Relaxed structures from a DFT study of Y in place of Al at the 180° domain wall on (21-30) in wurtzite AlN

They can include metastable forms and reference structures, such as a clean host or a free molecule. Learned potentials proposed many of the starting structures, and made any amorphous part.

The defect with the wall at one place (Al161N162Y), relaxed in r2SCAN+rVV10:
324
Lattice="14.9181 0 0 0 8.2116 0 -0.0002 2.931 27.5021" pbc="T T T"
N 2.64 0.241 0.374
N 7.611 0.241 0.373
N 12.585 0.242 0.374
Al 4.554 0.252 0.38
Al 9.525 0.253 0.379
Al 14.499 0.253 0.38
N 0.153 1.983 0.712
Al 2.068 1.97 0.716
N 5.125 1.984 0.712
Al 7.04 1.971 0.714
N 10.097 1.983 0.712
Al 12.011 1.971 0.715
N 2.637 5.528 1.394
Al 4.556 5.53 1.402
N 7.607 5.527 1.394
Al 9.527 5.53 1.401
N 12.58 5.529 1.393
Al 14.5 5.531 1.4
N 0.166 7.278 1.706
Al 2.053 7.272 1.699
N 5.139 7.279 1.708
Al 7.024 7.272 1.699
N 10.11 7.279 1.707
Al 11.996 7.273 1.698
N 2.65 2.59 2.385
Al 4.54 2.588 2.38
N 7.622 2.591 2.384
Al 9.511 2.589 2.379
N 12.594 2.591 2.384
Al 14.485 2.589 2.378
N 0.165 4.341 2.717
Al 2.055 4.346 2.716
N 5.136 4.341 2.723
Al 7.027 4.346 2.716
N 10.108 4.341 2.722
Al 11.999 4.347 2.713
N 2.645 7.866 3.397
Al 4.541 7.868 3.402
N 7.617 7.866 3.395
Al 9.513 7.869 3.4
N 12.59 7.867 3.394
Al 14.487 7.868 3.399
N 0.159 1.413 3.73
Al 2.056 1.411 3.735
N 5.132 1.414 3.735
Al 7.028 1.412 3.735
N 10.104 1.414 3.733
Al 12.001 1.412 3.734
N 2.647 4.931 4.412
Al 4.542 4.931 4.415
N 7.617 4.931 4.412
Al 9.513 4.932 4.412
N 12.59 4.933 4.406
Al 14.487 4.933 4.404
N 0.159 6.69 4.745
Al 2.058 6.69 4.748
Al 7.029 6.691 4.747
N 10.104 6.691 4.747
Al 12.003 6.693 4.745
N 5.131 6.69 4.75
N 2.646 1.998 5.425
Al 4.542 1.998 5.426
N 7.618 1.999 5.425
Al 9.515 1.999 5.424
N 12.59 2.001 5.424
Al 14.489 1.997 5.42
N 0.162 3.755 5.742
Al 2.059 3.756 5.761
N 5.132 3.756 5.762
Al 7.028 3.758 5.762
N 10.102 3.758 5.76
Al 11.999 3.76 5.753
N 2.643 7.276 6.445
Al 4.542 7.277 6.445
N 7.618 7.278 6.441
Al 9.516 7.279 6.441
N 12.591 7.28 6.44
Al 14.491 7.277 6.44
N 0.158 0.826 6.771
Al 2.055 0.826 6.776
N 5.132 0.825 6.778
Al 7.026 0.825 6.772
N 10.105 0.827 6.776
Al 12.002 0.828 6.775
Al 9.509 4.348 7.449
N 12.587 4.347 7.44
Al 14.486 4.343 7.421
N 2.65 4.339 7.454
Al 4.545 4.344 7.452
N 7.616 4.344 7.453
N 0.158 6.091 7.785
Al 2.058 6.093 7.793
N 5.131 6.102 7.796
Al 7.024 6.1 7.787
N 10.102 6.103 7.794
Al 11.998 6.103 7.785
N 2.659 1.414 8.467
Al 4.55 1.412 8.476
N 7.617 1.415 8.464
Al 9.504 1.411 8.467
N 12.592 1.421 8.473
Al 14.489 1.408 8.471
N 0.167 3.174 8.758
Al 2.058 3.168 8.813
N 5.144 3.169 8.802
Al 7.032 3.169 8.812
N 10.091 3.167 8.799
Al 11.976 3.176 8.787
N 2.663 6.67 9.492
Al 4.55 6.69 9.499
N 7.618 6.687 9.48
Al 9.499 6.698 9.486
N 12.591 6.699 9.48
Al 14.481 6.68 9.48
N 0.182 8.402 9.752
Al 2.095 8.424 9.78
N 5.129 8.44 9.804
Al 7.051 8.437 9.79
N 10.072 8.444 9.795
Al 11.992 8.442 9.79
N 12.52 3.813 10.447
Al 14.438 3.801 10.388
N 2.662 3.765 10.486
Al 4.584 3.793 10.473
N 7.617 3.766 10.486
Al 9.531 3.787 10.48
N 0.143 5.506 10.836
Al 2.067 5.488 10.827
N 5.145 5.522 10.832
Al 7.06 5.503 10.821
N 10.066 5.53 10.826
Al 11.977 5.535 10.813
Al 0.253 9.02 11.505
N 14.499 2.479 11.643
N 2.177 9.035 11.568
Al 5.257 9.043 11.581
N 7.167 9.031 11.573
Al 10.166 9.042 11.581
N 12.063 9.024 11.572
Al 12.63 2.547 11.838
Al 2.824 2.535 11.901
N 4.722 2.569 11.892
Al 7.715 2.562 11.928
N 9.645 2.582 11.926
N 2.168 6.113 12.606
Al 5.254 6.123 12.61
N 7.17 6.108 12.602
Al 10.17 6.124 12.608
N 12.08 6.138 12.588
Al 0.242 6.196 12.604
Al 2.762 7.862 12.91
N 4.655 7.871 12.921
Al 7.73 7.858 12.915
N 9.602 7.87 12.927
Al 12.682 7.878 12.909
N 14.58 7.94 12.91
Y 0.191 3.173 13.572
N 2.387 3.167 13.595
Al 5.231 3.173 13.597
N 7.135 3.172 13.603
Al 10.25 3.174 13.597
N 12.191 3.177 13.595
Al 7.733 4.924 13.938
N 9.633 4.922 13.945
Al 2.813 4.953 13.936
N 4.692 4.953 13.944
Al 12.648 5.008 13.95
N 14.498 5.199 13.996
N 2.163 8.446 14.617
Al 5.259 8.445 14.624
N 7.15 8.448 14.617
Al 10.197 8.444 14.623
N 12.083 8.425 14.621
Al 0.254 8.402 14.67
Al 2.809 1.979 14.978
N 4.694 1.985 14.975
Al 7.731 2.001 14.956
N 9.64 2.007 14.956
Al 12.653 1.956 15.016
N 14.506 1.84 15.165
N 2.167 5.509 15.633
Al 5.257 5.519 15.645
N 7.15 5.514 15.639
Al 10.193 5.518 15.654
N 12.076 5.519 15.665
Al 0.262 5.553 15.684
Al 2.754 7.274 15.979
N 4.654 7.275 15.976
Al 7.723 7.278 15.979
N 9.613 7.28 15.983
Al 12.69 7.274 15.993
N 14.588 7.27 16.044
Al 0.26 2.548 16.731
N 2.165 2.575 16.657
Al 5.257 2.581 16.663
N 7.151 2.583 16.657
Al 10.193 2.586 16.669
N 12.079 2.586 16.687
Al 2.754 4.338 16.991
N 4.655 4.34 16.99
Al 7.724 4.345 17
N 9.612 4.345 17.005
Al 12.686 4.34 17.001
N 14.593 4.328 17
Al 0.264 7.87 17.71
N 2.166 7.862 17.676
Al 5.237 7.862 17.674
N 7.132 7.861 17.672
Al 10.207 7.863 17.677
N 12.103 7.866 17.684
Al 2.756 9.62 18.02
N 4.653 9.622 18.014
Al 7.722 9.619 18.015
N 9.614 9.619 18.019
Al 12.692 9.622 18.033
N 14.589 9.614 18.086
Al 0.262 4.925 18.698
N 2.162 4.926 18.685
Al 5.236 4.929 18.688
N 7.131 4.93 18.69
Al 10.21 4.93 18.693
N 12.108 4.93 18.697
Al 2.75 6.687 19.029
N 4.647 6.688 19.026
Al 7.722 6.689 19.027
N 9.619 6.689 19.029
Al 12.696 6.689 19.035
N 14.594 6.681 19.047
Al 0.268 10.209 19.747
N 2.166 10.208 19.713
Al 5.237 10.208 19.708
N 7.133 10.209 19.706
Al 10.206 10.208 19.71
N 12.101 10.21 19.721
Al 2.751 3.757 20.044
N 4.648 3.756 20.041
Al 7.722 3.757 20.042
N 9.618 3.757 20.044
Al 12.695 3.756 20.05
N 14.594 3.758 20.056
Al 0.264 7.274 20.734
N 2.162 7.275 20.722
Al 5.237 7.275 20.719
N 7.133 7.276 20.718
Al 10.208 7.277 20.721
N 12.106 7.277 20.726
Al 2.753 9.033 21.064
N 4.649 9.034 21.06
Al 7.722 9.035 21.059
N 9.618 9.034 21.062
Al 12.695 9.035 21.069
N 14.593 9.03 21.084
Al 0.264 4.345 21.744
N 2.162 4.344 21.736
Al 5.236 4.343 21.734
N 7.133 4.344 21.733
Al 10.208 4.343 21.736
N 12.105 4.345 21.739
Al 2.751 6.102 22.075
N 4.648 6.101 22.072
Al 7.722 6.102 22.071
N 9.619 6.102 22.073
Al 12.695 6.102 22.077
N 14.592 6.101 22.083
Al 0.264 9.621 22.768
N 2.163 9.622 22.756
Al 5.236 9.621 22.753
N 7.133 9.623 22.752
Al 10.207 9.622 22.754
N 12.105 9.623 22.759
Al 2.752 3.171 23.086
N 4.648 3.17 23.086
Al 7.723 3.171 23.083
N 9.619 3.171 23.087
Al 12.696 3.171 23.088
N 14.593 3.17 23.093
Al 0.264 6.689 23.77
N 2.162 6.687 23.766
Al 5.237 6.689 23.762
N 7.134 6.687 23.763
Al 10.208 6.689 23.763
N 12.105 6.688 23.768
Al 2.753 8.444 24.102
N 4.649 8.446 24.105
Al 7.724 8.444 24.099
N 9.619 8.446 24.105
Al 12.697 8.444 24.104
N 14.593 8.445 24.114
Al 0.266 3.756 24.787
N 2.157 3.76 24.777
Al 5.238 3.755 24.782
N 7.129 3.76 24.775
Al 10.21 3.755 24.783
N 12.101 3.761 24.779
Al 2.754 5.513 25.121
N 4.644 5.511 25.114
Al 7.726 5.513 25.119
N 9.615 5.511 25.114
Al 12.698 5.513 25.122
N 14.589 5.51 25.119
Al 0.269 9.041 25.806
N 2.155 9.035 25.794
Al 5.241 9.041 25.801
N 7.127 9.035 25.792
Al 10.212 9.041 25.801
N 12.098 9.035 25.795
Al 2.739 10.783 26.099
N 4.658 10.786 26.105
Al 7.71 10.783 26.097
N 9.629 10.786 26.105
Al 12.682 10.783 26.099
N 14.603 10.785 26.108
Al 0.254 6.131 26.786
N 2.169 6.118 26.788
Al 5.226 6.131 26.784
N 7.14 6.118 26.786
Al 10.197 6.131 26.784
N 12.112 6.119 26.788
Al 2.74 7.849 27.122
Al 7.711 7.849 27.12
Al 12.684 7.849 27.121
N 4.654 7.86 27.126
N 9.625 7.86 27.126
N 14.598 7.86 27.127

The defect with the wall at one place (Al161N162Y), relaxed in r2SCAN+rVV10:
324
Lattice="14.9181 0 0 0 8.2116 0 -0.0002 2.931 27.5021" pbc="T T T"
N 2.642 0.242 0.372
N 7.612 0.241 0.374
N 12.585 0.242 0.374
Al 4.556 0.252 0.379
Al 9.526 0.252 0.38
Al 14.499 0.253 0.378
N 0.155 1.982 0.709
Al 2.07 1.971 0.713
N 5.127 1.983 0.712
Al 7.041 1.971 0.717
N 10.097 1.983 0.714
Al 12.012 1.971 0.715
N 2.64 5.529 1.392
Al 4.559 5.53 1.402
N 7.61 5.528 1.396
Al 9.528 5.53 1.404
N 12.582 5.529 1.394
Al 14.502 5.531 1.397
N 0.169 7.278 1.702
Al 2.055 7.273 1.696
N 5.142 7.279 1.707
Al 7.027 7.273 1.701
N 10.112 7.279 1.708
Al 11.998 7.273 1.698
N 2.654 2.591 2.381
Al 4.544 2.588 2.38
N 7.625 2.59 2.387
Al 9.514 2.588 2.382
N 12.597 2.591 2.383
Al 14.488 2.589 2.373
N 0.168 4.341 2.711
Al 2.059 4.346 2.712
N 5.141 4.341 2.723
Al 7.031 4.346 2.72
N 10.111 4.341 2.725
Al 12.001 4.347 2.714
N 2.651 7.867 3.391
Al 4.546 7.868 3.401
N 7.622 7.867 3.397
Al 9.517 7.869 3.402
N 12.594 7.868 3.393
Al 14.491 7.869 3.393
N 0.164 1.413 3.723
Al 2.062 1.412 3.731
N 5.137 1.414 3.735
Al 7.034 1.413 3.739
N 10.108 1.415 3.737
Al 12.005 1.413 3.734
N 2.654 4.932 4.404
Al 4.549 4.931 4.415
N 7.623 4.931 4.416
Al 9.518 4.931 4.418
N 12.594 4.932 4.408
Al 14.491 4.933 4.396
N 0.165 6.689 4.735
Al 2.064 6.69 4.741
N 5.138 6.691 4.748
Al 7.036 6.692 4.749
N 10.109 6.691 4.749
Al 12.007 6.692 4.743
N 2.654 1.999 5.421
Al 4.551 1.999 5.427
N 7.625 2 5.43
Al 9.521 1.999 5.43
N 12.596 2.001 5.423
Al 14.495 1.998 5.411
N 0.167 3.756 5.73
Al 2.065 3.758 5.752
N 5.142 3.757 5.764
Al 7.038 3.759 5.769
N 10.108 3.758 5.769
Al 12.004 3.759 5.757
N 2.654 7.277 6.434
Al 4.551 7.276 6.442
N 7.625 7.279 6.443
Al 9.521 7.279 6.442
N 12.597 7.279 6.436
Al 14.496 7.276 6.427
N 0.168 0.821 6.755
Al 2.066 0.823 6.771
N 5.14 0.824 6.78
Al 7.036 0.825 6.782
N 10.113 0.826 6.783
Al 12.01 0.826 6.775
N 2.661 4.345 7.44
N 12.592 4.348 7.447
Al 14.491 4.347 7.407
Al 4.556 4.344 7.457
N 7.628 4.346 7.464
Al 9.524 4.346 7.465
N 0.167 6.093 7.768
Al 2.066 6.099 7.782
N 5.143 6.104 7.794
Al 7.037 6.106 7.795
N 10.109 6.108 7.797
Al 12.004 6.106 7.784
Al 14.503 1.409 8.443
N 2.655 1.408 8.464
Al 4.554 1.412 8.472
N 7.629 1.41 8.474
Al 9.523 1.413 8.474
N 12.601 1.413 8.467
N 0.171 3.179 8.727
Al 2.067 3.171 8.784
N 5.148 3.169 8.809
Al 7.041 3.167 8.812
N 10.112 3.17 8.822
Al 12.007 3.171 8.799
N 2.662 6.684 9.475
Al 4.553 6.686 9.492
N 7.633 6.696 9.489
Al 9.52 6.693 9.493
N 12.596 6.693 9.478
Al 14.489 6.667 9.46
N 0.175 8.401 9.761
Al 2.065 8.435 9.813
N 5.152 8.443 9.822
Al 12.001 8.449 9.818
Al 7.039 8.45 9.832
N 10.113 8.451 9.834
Al 14.504 3.772 10.406
N 2.683 3.772 10.469
Al 4.559 3.77 10.504
N 7.637 3.754 10.513
Al 9.522 3.764 10.522
N 12.611 3.77 10.492
N 0.151 5.514 10.82
Al 2.078 5.505 10.808
N 5.141 5.514 10.824
Al 7.058 5.508 10.816
N 10.093 5.511 10.821
Al 12.015 5.518 10.811
Al 14.509 9.037 11.406
N 2.67 9.021 11.481
Al 4.573 9.054 11.496
N 7.62 9.06 11.505
Al 9.535 9.072 11.511
N 12.591 9.059 11.484
N 0.244 2.511 11.55
Al 2.124 2.554 11.775
N 5.13 2.582 11.836
Al 7.037 2.576 11.845
Al 12.033 2.579 11.819
N 10.133 2.594 11.866
N 2.168 6.112 12.59
Al 5.242 6.118 12.604
N 7.16 6.105 12.6
Al 10.182 6.131 12.595
N 12.086 6.145 12.583
Al 0.257 6.207 12.589
Al 2.752 7.84 12.94
Al 7.708 7.845 12.941
N 4.672 7.851 12.944
N 9.617 7.859 12.943
Al 12.691 7.868 12.939
N 14.611 7.944 12.929
Y 0.008 3.156 13.591
N 2.286 3.152 13.56
Al 5.194 3.178 13.624
N 7.136 3.18 13.623
Al 10.241 3.187 13.644
N 12.238 3.185 13.637
Al 2.767 4.92 13.913
N 4.654 4.944 13.937
Al 7.732 4.919 13.93
N 9.635 4.93 13.942
Al 12.644 5.036 13.964
N 14.495 5.229 13.992
N 2.153 8.439 14.621
Al 10.19 8.441 14.619
N 12.072 8.422 14.625
Al 5.246 8.45 14.618
N 7.137 8.458 14.62
Al 0.256 8.39 14.678
Al 2.761 1.99 14.943
Al 7.726 2.007 14.948
N 4.653 1.986 14.968
N 9.635 2.004 14.961
Al 12.637 1.939 15.055
N 14.485 1.803 15.207
N 2.161 5.505 15.626
Al 5.239 5.518 15.634
N 7.138 5.517 15.63
Al 10.18 5.526 15.66
N 12.064 5.526 15.676
Al 0.262 5.551 15.684
Al 2.752 7.268 15.979
N 4.65 7.276 15.976
Al 7.709 7.279 15.98
N 9.601 7.285 15.986
Al 12.689 7.274 16.007
N 14.581 7.262 16.056
Al 0.255 2.542 16.744
N 2.155 2.573 16.651
Al 5.238 2.579 16.655
N 7.137 2.58 16.652
Al 10.178 2.588 16.682
N 12.06 2.586 16.708
Al 2.745 4.335 16.985
N 4.647 4.34 16.986
Al 7.706 4.345 16.994
N 9.598 4.348 17.004
Al 12.677 4.341 17.007
N 14.582 4.322 16.997
Al 0.258 7.868 17.716
N 2.159 7.86 17.675
Al 5.227 7.86 17.673
N 7.122 7.861 17.673
Al 10.196 7.865 17.681
N 12.092 7.869 17.69
Al 2.749 9.619 18.013
N 4.646 9.622 18.012
Al 7.708 9.62 18.015
N 9.6 9.619 18.024
Al 12.687 9.621 18.047
N 14.582 9.61 18.101
Al 0.255 4.924 18.697
N 2.154 4.924 18.682
Al 5.227 4.928 18.684
N 7.122 4.93 18.688
Al 10.199 4.931 18.695
N 12.098 4.931 18.701
Al 2.743 6.685 19.028
N 4.639 6.686 19.026
Al 7.713 6.688 19.027
N 9.61 6.689 19.032
Al 12.688 6.689 19.039
N 14.586 6.678 19.05
N 2.162 10.207 19.711
Al 5.228 10.208 19.706
N 7.124 10.209 19.707
Al 10.197 10.209 19.715
N 12.091 10.211 19.73
Al 0.264 10.208 19.754
Al 2.745 3.756 20.041
N 4.641 3.757 20.04
Al 7.713 3.757 20.041
N 9.61 3.757 20.046
Al 12.688 3.757 20.053
N 14.587 3.757 20.057
Al 0.258 7.272 20.736
N 2.156 7.274 20.722
Al 5.23 7.274 20.718
N 7.127 7.275 20.719
Al 10.201 7.277 20.724
N 12.099 7.277 20.729
Al 2.748 9.032 21.063
N 4.644 9.033 21.059
Al 7.714 9.035 21.06
N 9.61 9.034 21.065
Al 12.689 9.034 21.074
N 14.587 9.028 21.089
Al 0.259 4.345 21.745
N 2.157 4.343 21.734
Al 5.231 4.342 21.733
N 7.127 4.344 21.733
Al 10.202 4.343 21.738
N 12.1 4.345 21.742
Al 2.747 6.101 22.074
N 4.643 6.101 22.072
Al 7.717 6.102 22.072
N 9.614 6.102 22.075
Al 12.69 6.102 22.08
N 14.587 6.1 22.085
Al 0.261 9.62 22.77
N 2.159 9.622 22.755
Al 5.231 9.621 22.753
N 7.129 9.622 22.753
Al 10.202 9.622 22.757
N 12.1 9.623 22.763
Al 2.749 3.17 23.084
N 4.644 3.17 23.085
Al 7.719 3.171 23.084
N 9.615 3.171 23.089
Al 12.692 3.171 23.09
N 14.589 3.17 23.093
Al 0.261 6.689 23.771
N 2.159 6.687 23.766
Al 5.234 6.688 23.762
N 7.13 6.687 23.764
Al 10.205 6.689 23.765
N 12.102 6.688 23.77
Al 2.751 8.444 24.102
N 4.646 8.445 24.104
Al 7.721 8.444 24.1
N 9.616 8.446 24.107
Al 12.694 8.444 24.106
N 14.59 8.444 24.115
Al 0.264 3.756 24.786
N 2.155 3.761 24.776
Al 5.237 3.755 24.781
N 7.127 3.76 24.776
Al 10.208 3.755 24.784
N 12.098 3.761 24.78
Al 2.753 5.513 25.12
N 4.643 5.51 25.114
Al 7.724 5.513 25.12
N 9.613 5.511 25.116
Al 12.696 5.513 25.123
N 14.586 5.51 25.119
Al 0.268 9.04 25.806
N 2.154 9.035 25.794
Al 5.241 9.04 25.801
N 7.126 9.035 25.793
Al 10.211 9.04 25.803
N 12.096 9.035 25.797
Al 2.739 10.783 26.097
N 4.658 10.785 26.104
Al 7.709 10.784 26.098
N 9.628 10.786 26.106
Al 12.681 10.783 26.099
N 14.601 10.785 26.106
Al 0.254 6.131 26.785
N 2.169 6.119 26.787
Al 5.227 6.13 26.784
N 7.141 6.118 26.788
Al 10.196 6.13 26.786
N 12.111 6.119 26.789
Al 2.742 7.849 27.12
Al 7.711 7.849 27.122
Al 12.683 7.849 27.121
N 4.656 7.86 27.125
N 9.625 7.86 27.128
N 14.597 7.859 27.125

The defect with the wall at one place (Al161N162Y), relaxed in r2SCAN+rVV10:
324
Lattice="14.9181 0 0 0 8.2116 0 -0.0002 2.931 27.5021" pbc="T T T"
N 2.643 0.242 0.373
N 7.612 0.241 0.375
N 12.585 0.242 0.374
Al 4.556 0.252 0.379
Al 9.526 0.253 0.38
Al 14.5 0.253 0.378
N 0.155 1.982 0.709
Al 2.07 1.971 0.714
N 5.127 1.983 0.713
Al 7.041 1.971 0.717
N 10.097 1.983 0.714
Al 12.012 1.971 0.715
N 2.64 5.529 1.391
Al 4.559 5.53 1.402
N 7.61 5.528 1.396
Al 9.528 5.53 1.403
N 12.582 5.529 1.393
Al 14.502 5.531 1.397
N 0.169 7.278 1.702
Al 2.056 7.273 1.697
N 5.142 7.279 1.708
Al 7.027 7.273 1.701
N 10.112 7.279 1.708
Al 11.998 7.273 1.697
N 2.654 2.591 2.382
Al 4.543 2.589 2.381
N 7.625 2.591 2.387
Al 9.513 2.589 2.381
N 12.597 2.592 2.383
Al 14.488 2.589 2.374
N 0.168 4.341 2.71
Al 2.059 4.347 2.712
N 5.141 4.341 2.723
Al 7.031 4.347 2.719
N 10.11 4.342 2.724
Al 12.001 4.347 2.713
N 2.65 7.867 3.392
Al 4.546 7.869 3.401
N 7.621 7.868 3.398
Al 9.516 7.87 3.401
N 12.593 7.868 3.392
Al 14.49 7.869 3.393
N 0.164 1.413 3.723
Al 2.061 1.412 3.732
N 5.137 1.415 3.736
Al 7.033 1.413 3.739
N 10.107 1.415 3.737
Al 12.004 1.413 3.733
N 2.653 4.933 4.404
Al 4.548 4.932 4.414
N 7.623 4.933 4.415
Al 9.517 4.933 4.416
N 12.593 4.934 4.406
Al 14.49 4.934 4.395
N 0.164 6.69 4.736
Al 2.064 6.691 4.742
N 5.137 6.692 4.749
N 10.108 6.692 4.749
Al 12.006 6.693 4.742
Al 7.035 6.693 4.75
N 2.653 2 5.421
Al 4.55 2 5.428
N 7.624 2 5.431
Al 9.52 2 5.429
N 12.595 2.002 5.422
Al 14.494 1.999 5.411
N 0.167 3.757 5.728
Al 2.064 3.759 5.751
N 5.141 3.758 5.763
Al 7.037 3.76 5.767
N 10.107 3.759 5.766
Al 12.002 3.76 5.754
N 2.652 7.278 6.436
Al 4.55 7.278 6.443
N 7.623 7.28 6.444
Al 9.52 7.281 6.442
N 12.597 7.281 6.434
Al 14.495 7.278 6.427
N 0.167 0.823 6.757
Al 2.064 0.825 6.772
N 5.138 0.826 6.782
Al 7.034 0.827 6.783
N 10.111 0.827 6.783
Al 12.009 0.827 6.774
N 2.661 4.346 7.437
N 12.591 4.349 7.442
Al 14.489 4.348 7.404
Al 4.554 4.345 7.454
N 7.627 4.347 7.461
Al 9.521 4.347 7.46
N 0.166 6.092 7.768
Al 2.067 6.099 7.785
N 5.141 6.104 7.795
Al 7.037 6.106 7.799
N 10.107 6.108 7.795
Al 12.003 6.107 7.781
Al 14.504 1.411 8.447
N 2.653 1.413 8.468
Al 4.553 1.413 8.477
N 7.627 1.413 8.477
Al 9.523 1.414 8.476
N 12.6 1.416 8.467
N 0.17 3.184 8.724
Al 2.065 3.178 8.785
N 5.147 3.174 8.807
Al 7.04 3.173 8.812
N 10.111 3.174 8.816
Al 12.006 3.175 8.794
N 2.654 6.679 9.48
Al 4.552 6.689 9.488
N 7.625 6.691 9.493
Al 9.519 6.696 9.487
N 12.592 6.69 9.472
Al 14.49 6.668 9.454
N 0.169 8.404 9.764
Al 2.066 8.435 9.809
N 5.144 8.447 9.827
Al 7.037 8.45 9.827
Al 12.004 8.449 9.813
N 10.109 8.456 9.835
Al 14.503 3.769 10.403
N 2.677 3.781 10.467
Al 4.559 3.766 10.501
N 7.633 3.76 10.511
Al 9.522 3.76 10.515
N 12.606 3.773 10.485
Al 2.059 5.518 10.849
N 5.151 5.52 10.849
N 10.106 5.516 10.839
Al 11.992 5.524 10.825
N 0.155 5.52 10.851
Al 7.04 5.518 10.855
Al 14.5 9.017 11.432
N 0.239 2.503 11.541
N 2.68 9.008 11.504
Al 4.557 9.033 11.528
N 7.632 9.044 11.524
N 12.606 9.044 11.509
Al 9.515 9.056 11.533
Al 2.125 2.559 11.766
N 5.125 2.577 11.83
Al 7.037 2.578 11.835
Al 12.034 2.584 11.809
N 10.129 2.591 11.856
N 2.64 6.124 12.523
Al 4.56 6.138 12.52
N 7.629 6.117 12.527
Al 9.54 6.135 12.517
N 12.532 6.153 12.488
Al 14.454 6.224 12.503
N 0.147 7.94 12.852
Al 2.065 7.862 12.855
N 5.145 7.864 12.865
Al 7.058 7.853 12.86
N 10.079 7.878 12.863
Al 11.989 7.882 12.851
N 2.281 3.147 13.556
Y 0.013 3.159 13.584
Al 5.199 3.181 13.616
N 7.135 3.173 13.616
Al 10.245 3.189 13.634
N 12.234 3.181 13.628
Al 2.757 4.897 13.951
N 4.671 4.929 13.956
Al 7.719 4.899 13.957
N 9.658 4.917 13.959
Al 12.627 5.018 13.985
N 14.512 5.207 14.027
N 2.164 8.44 14.647
Al 5.237 8.457 14.649
N 7.16 8.46 14.641
Al 0.242 8.389 14.705
Al 10.168 8.449 14.654
N 12.077 8.423 14.653
Al 2.763 1.979 14.938
Al 7.731 2.001 14.943
Al 12.639 1.933 15.048
N 4.652 1.988 14.963
N 9.633 2.01 14.958
N 14.484 1.806 15.201
N 2.162 5.505 15.637
Al 5.245 5.516 15.628
N 7.137 5.518 15.633
Al 0.268 5.548 15.694
Al 10.185 5.524 15.657
N 12.062 5.53 15.68
Al 2.757 7.268 15.976
N 4.649 7.271 15.976
Al 7.713 7.278 15.977
N 9.597 7.277 15.991
Al 12.692 7.275 16.005
N 14.58 7.256 16.065
N 2.158 2.573 16.649
N 7.138 2.582 16.648
Al 0.258 2.542 16.742
Al 5.24 2.581 16.654
Al 10.181 2.591 16.681
N 12.064 2.588 16.703
Al 2.75 4.331 16.992
N 4.65 4.341 16.988
Al 7.709 4.344 16.998
N 9.6 4.348 17.006
Al 12.681 4.34 17.01
N 14.585 4.321 17.005
Al 0.262 7.867 17.722
N 2.163 7.857 17.677
Al 5.23 7.858 17.675
N 7.124 7.858 17.674
Al 10.199 7.864 17.684
N 12.094 7.867 17.693
Al 2.751 9.617 18.011
N 4.648 9.621 18.009
Al 7.709 9.619 18.011
N 9.602 9.618 18.021
Al 12.688 9.621 18.045
N 14.584 9.609 18.099
Al 0.257 4.921 18.702
N 2.157 4.923 18.686
Al 5.229 4.927 18.686
N 7.124 4.929 18.689
Al 10.201 4.931 18.697
N 12.1 4.931 18.702
Al 2.745 6.684 19.03
N 4.642 6.685 19.027
Al 7.715 6.688 19.028
N 9.612 6.689 19.033
Al 12.69 6.689 19.041
N 14.588 6.677 19.054
N 2.164 10.206 19.711
Al 5.23 10.207 19.705
N 7.126 10.208 19.705
Al 10.198 10.208 19.714
N 12.093 10.21 19.728
Al 0.266 10.207 19.753
Al 2.747 3.754 20.044
N 4.643 3.755 20.041
Al 7.715 3.756 20.041
N 9.612 3.756 20.046
Al 12.69 3.756 20.054
N 14.589 3.755 20.06
Al 0.26 7.272 20.738
N 2.158 7.273 20.724
Al 5.232 7.273 20.719
N 7.128 7.275 20.72
Al 10.203 7.276 20.725
N 12.101 7.277 20.731
Al 2.75 9.031 21.063
N 4.646 9.032 21.059
Al 7.716 9.034 21.059
N 9.612 9.033 21.064
Al 12.691 9.034 21.073
N 14.589 9.027 21.089
Al 0.261 4.344 21.747
N 2.159 4.342 21.736
Al 5.233 4.341 21.733
N 7.129 4.343 21.733
Al 10.204 4.342 21.738
N 12.101 4.344 21.743
Al 2.748 6.1 22.076
N 4.645 6.1 22.072
Al 7.719 6.101 22.073
N 9.615 6.101 22.075
Al 12.691 6.101 22.081
N 14.589 6.099 22.087
Al 0.262 9.62 22.77
N 2.161 9.621 22.756
Al 5.233 9.62 22.752
N 7.13 9.622 22.752
Al 10.203 9.621 22.756
N 12.101 9.623 22.762
Al 2.75 3.17 23.086
N 4.646 3.169 23.086
Al 7.72 3.17 23.084
N 9.616 3.17 23.089
Al 12.693 3.17 23.09
N 14.59 3.169 23.095
Al 0.262 6.689 23.772
N 2.16 6.686 23.767
Al 5.235 6.688 23.763
N 7.131 6.686 23.764
Al 10.206 6.689 23.766
N 12.103 6.687 23.77
Al 2.752 8.443 24.102
N 4.647 8.445 24.104
Al 7.722 8.444 24.1
N 9.617 8.445 24.107
Al 12.695 8.444 24.106
N 14.591 8.444 24.115
Al 0.265 3.755 24.787
N 2.156 3.76 24.777
Al 5.238 3.755 24.782
N 7.128 3.76 24.776
Al 10.208 3.755 24.784
N 12.099 3.761 24.78
Al 2.754 5.512 25.121
N 4.644 5.51 25.115
Al 7.725 5.513 25.12
N 9.614 5.511 25.116
Al 12.697 5.512 25.123
N 14.587 5.509 25.12
Al 0.269 9.04 25.806
N 2.155 9.035 25.794
Al 5.242 9.04 25.8
N 7.127 9.034 25.793
Al 10.211 9.04 25.803
N 12.097 9.035 25.796
Al 2.739 10.783 26.098
N 4.659 10.785 26.105
Al 7.709 10.783 26.098
N 9.628 10.786 26.107
Al 12.682 10.783 26.099
N 14.602 10.784 26.107
Al 0.255 6.131 26.786
N 2.169 6.119 26.787
Al 5.227 6.13 26.785
N 7.141 6.118 26.788
Al 10.197 6.131 26.786
N 12.111 6.119 26.789
Al 2.743 7.849 27.12
Al 7.711 7.849 27.122
Al 12.684 7.849 27.121
N 4.656 7.86 27.125
N 9.625 7.86 27.128
N 14.597 7.859 27.125
